Relaxed structures from a DFT study of H at the asymmetric 52.2° grain boundary (3 -4 0)/(2 -11 10) (Σ75) in bcc Mo

They can include metastable forms and reference structures, such as a clean host or a free molecule. Learned potentials proposed many of the starting structures, and made any amorphous part.

The boundary with its guests taken out again (Mo294), relaxed in r2SCAN:
294
Lattice="9.4523 0 -0.0002 -3.1508 15.7539 -0.0143 2.804 -1.0339 31.3427" pbc="T T T"
Mo 4.725 7.85 -0.006
Mo -1.575 7.877 0
Mo 1.575 7.876 0.005
Mo 0.03 5.672 0.308
Mo 3.179 5.676 0.3
Mo 6.328 5.672 0.3
Mo 1.614 3.466 0.607
Mo 4.763 3.466 0.61
Mo 7.914 3.464 0.616
Mo 0.013 1.252 0.932
Mo 3.171 1.252 0.928
Mo 6.312 1.252 0.932
Mo -1.593 14.808 1.268
Mo 1.553 14.809 1.284
Mo 4.701 14.809 1.275
Mo -0.043 12.622 1.591
Mo 3.103 12.614 1.603
Mo 6.255 12.619 1.588
Mo -1.621 10.403 1.889
Mo 1.537 10.403 1.91
Mo 4.683 10.407 1.904
Mo 0.005 8.179 2.204
Mo 3.153 8.18 2.218
Mo 6.288 8.178 2.205
Mo 1.618 5.975 2.532
Mo 4.765 5.991 2.527
Mo 7.92 5.981 2.523
Mo 0.06 3.797 2.805
Mo 3.214 3.804 2.794
Mo 6.364 3.804 2.801
Mo 1.621 1.565 3.086
Mo 4.771 1.565 3.11
Mo 7.907 1.554 3.114
Mo -0.042 15.106 3.522
Mo 3.093 15.11 3.53
Mo 6.253 15.109 3.494
Mo -1.658 12.946 3.795
Mo 1.489 12.974 3.837
Mo 4.64 12.963 3.812
Mo 3.067 10.718 4.094
Mo 6.211 10.746 4.068
Mo -0.083 10.753 4.056
Mo 7.846 8.473 4.341
Mo 1.611 8.452 4.404
Mo 4.704 8.487 4.425
Mo 0.089 6.243 4.807
Mo 3.239 6.275 4.782
Mo 6.394 6.255 4.778
Mo 1.718 4.096 5.023
Mo 4.866 4.125 5.004
Mo 8.018 4.108 5.025
Mo 0.137 1.881 5.162
Mo 3.282 1.893 5.174
Mo 6.411 1.897 5.2
Mo -1.737 15.41 5.727
Mo 4.506 15.369 5.858
Mo 1.375 15.391 6.042
Mo 2.903 13.233 6.112
Mo -0.238 13.257 6.136
Mo 6.103 13.319 6.1
Mo 1.395 11.014 6.201
Mo 4.555 11.103 6.211
Mo 7.67 11.069 6.208
Mo -0.096 8.786 6.319
Mo 6.265 8.748 6.456
Mo 3.186 8.736 6.646
Mo 4.957 6.559 7.122
Mo 8.218 1.898 7.213
Mo 3.471 4.299 7.217
Mo 1.811 6.386 7.23
Mo 8.13 6.583 7.199
Mo 1.987 1.9 7.263
Mo 5.125 2.182 7.328
Mo 0.293 4.174 7.251
Mo 6.654 4.409 7.284
Mo 1.094 8.805 8.388
Mo 7.854 9.463 8.426
Mo 2.649 11.049 8.45
Mo 5.224 10.163 8.452
Mo -0.038 11.685 8.495
Mo 6.788 12.392 8.501
Mo 4.204 13.221 8.491
Mo 1.494 13.91 8.582
Mo -1.148 14.683 8.585
Mo 5.685 15.403 8.72
Mo 6.174 0.31 8.929
Mo 3.481 1.018 9.201
Mo 0.717 1.916 9.391
Mo 7.561 2.717 9.444
Mo 2.292 4.107 9.534
Mo 4.941 3.39 9.559
Mo 9.131 4.919 9.648
Mo 6.508 5.618 9.699
Mo 3.933 6.296 9.696
Mo 1.381 6.961 10.094
Mo 8.248 7.723 10.19
Mo 5.624 8.418 10.225
Mo 3.066 9.211 10.398
Mo 0.437 10.012 10.58
Mo 7.261 10.718 10.632
Mo 4.643 11.455 10.672
Mo 2.014 12.216 10.747
Mo -0.64 12.938 10.796
Mo 6.192 13.673 10.858
Mo 3.559 14.397 10.957
Mo 0.902 15.091 11.089
Mo 1.397 0.075 11.224
Mo 8.193 0.809 11.334
Mo 5.567 1.539 11.452
Mo 2.921 2.276 11.584
Mo 9.739 3.04 11.7
Mo 7.11 3.774 11.787
Mo 4.478 4.513 11.859
Mo 1.879 5.226 11.983
Mo 8.697 5.961 12.116
Mo 6.089 6.691 12.188
Mo 3.497 7.437 12.313
Mo 0.883 8.177 12.467
Mo 7.711 8.918 12.563
Mo 5.118 9.652 12.658
Mo 2.519 10.403 12.765
Mo -0.121 11.155 12.87
Mo 6.699 11.892 12.949
Mo 4.079 12.618 13.034
Mo 1.441 13.347 13.132
Mo -1.2 14.083 13.229
Mo 5.613 14.805 13.329
Mo 6.125 -0.223 13.438
Mo 3.493 0.511 13.552
Mo 10.298 1.24 13.66
Mo 7.662 1.973 13.767
Mo 5.036 2.71 13.875
Mo 2.415 3.447 13.979
Mo 9.236 4.183 14.087
Mo 6.608 4.918 14.194
Mo 4.001 5.656 14.292
Mo 1.388 6.391 14.414
Mo 8.216 7.127 14.524
Mo 5.603 7.87 14.629
Mo 3 8.611 14.74
Mo 0.378 9.354 14.85
Mo 7.203 10.092 14.957
Mo 4.589 10.831 15.057
Mo 1.967 11.567 15.16
Mo -0.665 12.302 15.261
Mo 6.156 13.034 15.362
Mo 3.523 13.765 15.46
Mo 0.889 14.494 15.565
Mo 7.703 15.223 15.656
Mo 8.216 0.198 15.777
Mo 5.582 0.927 15.881
Mo 2.949 1.657 15.98
Mo 9.77 2.39 16.081
Mo 7.137 3.124 16.182
Mo 4.516 3.86 16.285
Mo 1.902 4.6 16.385
Mo 8.726 5.338 16.492
Mo 6.105 6.08 16.602
Mo 3.502 6.822 16.712
Mo 0.889 7.564 16.818
Mo 7.717 8.301 16.928
Mo 5.104 9.036 17.049
Mo 2.497 9.774 17.148
Mo -0.131 10.509 17.255
Mo 6.69 11.245 17.362
Mo 4.068 11.982 17.467
Mo 1.443 12.719 17.574
Mo -1.194 13.452 17.682
Mo 5.612 14.18 17.79
Mo 2.98 14.915 17.904
Mo 3.491 -0.114 18.013
Mo 10.305 0.609 18.113
Mo 7.664 1.345 18.21
Mo 5.025 2.074 18.308
Mo 2.406 2.799 18.393
Mo 9.225 3.536 18.472
Mo 6.586 4.289 18.577
Mo 3.987 5.04 18.684
Mo 1.394 5.774 18.779
Mo 8.221 6.515 18.875
Mo 5.607 7.254 19.029
Mo 3.015 8 19.153
Mo 0.408 8.73 19.226
Mo 7.226 9.466 19.359
Mo 4.626 10.179 19.483
Mo 1.994 10.918 19.555
Mo -0.635 11.652 19.642
Mo 6.183 12.415 19.758
Mo 3.538 13.152 19.89
Mo 0.911 13.882 20.008
Mo 7.708 14.616 20.118
Mo 8.203 -0.399 20.253
Mo 5.546 0.295 20.384
Mo 2.913 1.019 20.484
Mo 9.745 1.753 20.546
Mo 7.09 2.475 20.595
Mo 4.462 3.237 20.67
Mo 1.843 3.973 20.709
Mo 8.668 4.679 20.762
Mo 6.038 5.481 20.944
Mo 3.481 6.273 21.117
Mo 0.857 6.969 21.151
Mo 7.724 7.73 21.248
Mo 5.172 8.396 21.645
Mo 2.597 9.073 21.643
Mo -0.026 9.773 21.694
Mo 6.813 10.585 21.808
Mo 4.164 11.302 21.782
Mo 1.544 11.974 21.898
Mo 8.388 12.776 21.951
Mo 5.623 13.673 22.141
Mo 2.93 14.381 22.413
Mo 3.42 -0.711 22.621
Mo 10.252 0.009 22.757
Mo 7.611 0.782 22.76
Mo 2.317 2.3 22.841
Mo 9.143 3.006 22.847
Mo 4.901 1.47 22.851
Mo 6.455 3.643 22.892
Mo 3.88 4.529 22.89
Mo 1.251 5.228 22.916
Mo 8.011 5.887 22.954
Mo 3.979 12.51 24.014
Mo 0.974 8.108 24.143
Mo 7.294 8.306 24.112
Mo 2.451 10.282 24.058
Mo 5.634 10.393 24.125
Mo 8.811 10.518 24.091
Mo 0.887 12.793 24.129
Mo 7.118 12.792 24.079
Mo 4.147 8.133 24.22
Mo 5.919 5.955 24.696
Mo 2.84 5.944 24.886
Mo 9.2 5.906 25.023
Mo 1.435 3.623 25.134
Mo 4.549 3.589 25.13
Mo 7.71 3.677 25.141
Mo 3.002 1.372 25.242
Mo 9.342 1.435 25.206
Mo 6.202 1.458 25.23
Mo 7.729 -0.699 25.3
Mo 4.598 -0.678 25.484
Mo 10.842 -0.719 25.615
Mo 2.694 12.794 26.141
Mo 5.822 12.799 26.168
Mo 8.968 12.81 26.18
Mo 1.087 10.583 26.317
Mo 4.239 10.567 26.338
Mo 7.386 10.596 26.319
Mo 9.016 8.449 26.535
Mo 2.71 8.436 26.564
Mo 5.866 8.417 26.56
Mo 4.4 6.204 26.916
Mo 7.494 6.239 26.938
Mo 1.259 6.219 27.001
Mo 6.038 3.974 27.248
Mo 2.894 3.946 27.274
Mo 9.188 3.939 27.286
Mo 4.465 1.729 27.53
Mo 7.616 1.718 27.505
Mo 10.762 1.746 27.547
Mo 2.852 -0.417 27.847
Mo 6.011 -0.419 27.812
Mo 9.146 -0.415 27.82
Mo 1.198 13.137 28.228
Mo 4.334 13.127 28.232
Mo 7.483 13.127 28.256
Mo 2.741 10.887 28.541
Mo 5.891 10.887 28.547
Mo 9.044 10.894 28.537
Mo 1.185 8.71 28.818
Mo 4.34 8.701 28.815
Mo 7.486 8.716 28.81
Mo 2.817 6.514 29.137
Mo 5.952 6.512 29.123
Mo 9.1 6.513 29.138
Mo 4.422 4.285 29.438
Mo 7.568 4.288 29.432
Mo 10.725 4.289 29.453
Mo 6.002 2.078 29.739
Mo 2.85 2.072 29.754
Mo 9.148 2.069 29.751
Mo 4.404 -0.118 30.067
Mo 7.551 -0.118 30.057
Mo 10.698 -0.116 30.073
Mo 2.792 13.44 30.41
Mo 5.934 13.44 30.413
Mo 9.091 13.44 30.41
Mo 1.191 11.228 30.726
Mo 4.342 11.226 30.732
Mo 7.49 11.225 30.735
Mo 2.777 9.02 31.042
Mo 5.926 9.015 31.041
Mo 9.075 9.02 31.034
